Relaxed structures: P63/mmc InSe(0001) on Fm-3m BaTe(100)

5 cells of InSe(0001) on 3 of BaTe(100), with [1-100] along [001]; the film is strained by +4.6% and +0.7% in the plane and −1.7% along its normal. The learned potential PET-MAD placed the film on the substrate, for up to three pairs of terminations. DFT then relaxed up to 6 Å on each side of the interface, with the rest of the substrate held and the rest of the film rigid, and the same atoms of each slab alone.

The interface (18 Ba, 30 In, 30 Se and 18 Te atoms), relaxed in r2SCAN+rVV10:
96
Lattice="4.9642 4.9642 0 -9.9285 4.9642 0 0 0 56" pbc="T T F"
Te 0.005 0.005 6.681
Te -4.959 4.969 6.681
Te 0.005 4.969 6.681
Ba -2.476 2.485 6.761
Ba -7.44 7.449 6.761
Ba -2.476 7.449 6.761
Ba 0.006 0.006 10.162
Te -2.478 2.489 10.183
Te 2.486 2.489 10.183
Ba -4.958 4.97 10.162
Ba 0.006 4.97 10.162
Te -2.478 7.453 10.183
Te 0 0 13.684
Ba -2.482 2.482 13.684
Ba 2.482 2.482 13.684
Te -4.964 4.964 13.684
Te 0 4.964 13.684
Ba -2.482 7.446 13.684
Ba 0 0 17.194
Te -2.482 2.482 17.194
Te 2.482 2.482 17.194
Ba -4.964 4.964 17.194
Ba 0 4.964 17.194
Te -2.482 7.446 17.194
Ba -2.477 2.481 20.701
Te -4.96 4.962 20.716
Te 0.007 4.964 20.715
Ba -7.45 7.435 20.707
Ba -2.478 7.444 20.702
Te -4.97 9.916 20.715
Te -2.461 2.493 24.163
Ba -4.957 4.962 24.195
Ba 0.012 4.964 24.191
Te -7.469 7.412 24.178
Te -2.468 7.449 24.164
Ba -4.974 9.909 24.192
Se -0.153 2.655 27.419
Se -7.102 4.66 27.428
Se -3.186 5.583 27.449
Se 0.775 6.574 27.458
Se -6.071 8.656 27.486
In -2.466 3.294 28.631
In -1.512 7.304 28.638
In 1.517 4.306 28.681
In -9.371 5.361 28.709
In -5.448 6.322 28.689
In -2.46 3.329 31.443
In -1.473 7.307 31.447
In 1.517 4.33 31.472
In -9.397 5.334 31.488
In -5.434 6.321 31.476
Se -0.162 2.654 32.663
Se -7.112 4.64 32.663
Se -3.141 5.632 32.663
Se 0.831 6.625 32.663
Se -6.119 8.611 32.663
Se -2.445 3.351 35.764
Se 1.526 4.344 35.764
Se -9.395 5.337 35.764
Se -5.424 6.33 35.764
Se -1.452 7.322 35.764
In -0.15 2.666 36.973
In -7.1 4.652 36.973
In -3.129 5.645 36.973
In 0.843 6.638 36.973
In -6.107 8.623 36.973
In -0.152 2.671 39.771
In -7.102 4.656 39.771
In -3.13 5.649 39.771
In 0.841 6.642 39.771
In -6.109 8.628 39.771
Se -2.446 3.354 40.98
Se 1.525 4.347 40.98
Se -9.396 5.34 40.98
Se -5.425 6.332 40.98
Se -1.454 7.325 40.98
Se -0.163 2.658 44.082
Se -7.113 4.644 44.082
Se -3.142 5.637 44.082
Se 0.83 6.63 44.082
Se -6.12 8.615 44.082
In -2.458 3.344 45.289
In 1.513 4.336 45.289
In -9.408 5.329 45.289
In -5.437 6.322 45.289
In -1.466 7.315 45.289
In -2.45 3.338 48.09
In 1.521 4.331 48.09
In -9.4 5.323 48.09
In -5.429 6.316 48.09
In -1.457 7.309 48.09
Se -0.155 2.653 49.297
Se -7.105 4.639 49.297
Se -3.134 5.632 49.297
Se 0.838 6.625 49.297
Se -6.112 8.61 49.297

The strained slab of P63/mmc InSe(0001) alone (30 In and 30 Se atoms), relaxed in r2SCAN+rVV10:
60
Lattice="4.9642 4.9642 0 -9.9285 4.9642 0 0 0 35.84" pbc="T T F"
Se -0.155 2.655 6.997
Se -7.105 4.641 6.997
Se -3.134 5.633 6.997
Se 0.837 6.626 6.997
Se -6.113 8.612 6.997
In -2.45 3.338 8.206
In 1.521 4.331 8.206
In -9.4 5.324 8.206
In -5.429 6.316 8.206
In -1.457 7.309 8.206
In -2.458 3.344 11.005
In 1.513 4.337 11.005
In -9.408 5.33 11.005
In -5.437 6.323 11.005
In -1.465 7.316 11.005
Se -0.164 2.658 12.209
Se -7.114 4.644 12.209
Se -3.142 5.637 12.209
Se 0.829 6.63 12.209
Se -6.121 8.615 12.209
Se -2.447 3.356 15.309
Se 1.525 4.348 15.309
Se -9.396 5.341 15.309
Se -5.425 6.334 15.309
Se -1.454 7.327 15.309
In -0.152 2.671 16.518
In -7.102 4.656 16.518
In -3.13 5.649 16.518
In 0.841 6.642 16.518
In -6.109 8.628 16.518
In -0.153 2.675 19.317
In -7.103 4.661 19.317
In -3.132 5.654 19.317
In 0.84 6.647 19.317
In -6.11 8.632 19.317
Se -2.448 3.358 20.526
Se 1.524 4.351 20.526
Se -9.398 5.344 20.526
Se -5.426 6.337 20.526
Se -1.455 7.33 20.526
Se -0.164 2.663 23.627
Se -7.114 4.648 23.627
Se -3.143 5.641 23.627
Se 0.828 6.634 23.627
Se -6.121 8.62 23.627
In -2.46 3.348 24.835
In 1.512 4.341 24.835
In -9.41 5.334 24.835
In -5.438 6.326 24.835
In -1.467 7.319 24.835
In -2.451 3.342 27.636
In 1.52 4.335 27.636
In -9.401 5.328 27.636
In -5.43 6.321 27.636
In -1.459 7.313 27.636
Se -0.157 2.658 28.843
Se -7.107 4.643 28.843
Se -3.135 5.636 28.843
Se 0.836 6.629 28.843
Se -6.114 8.615 28.843
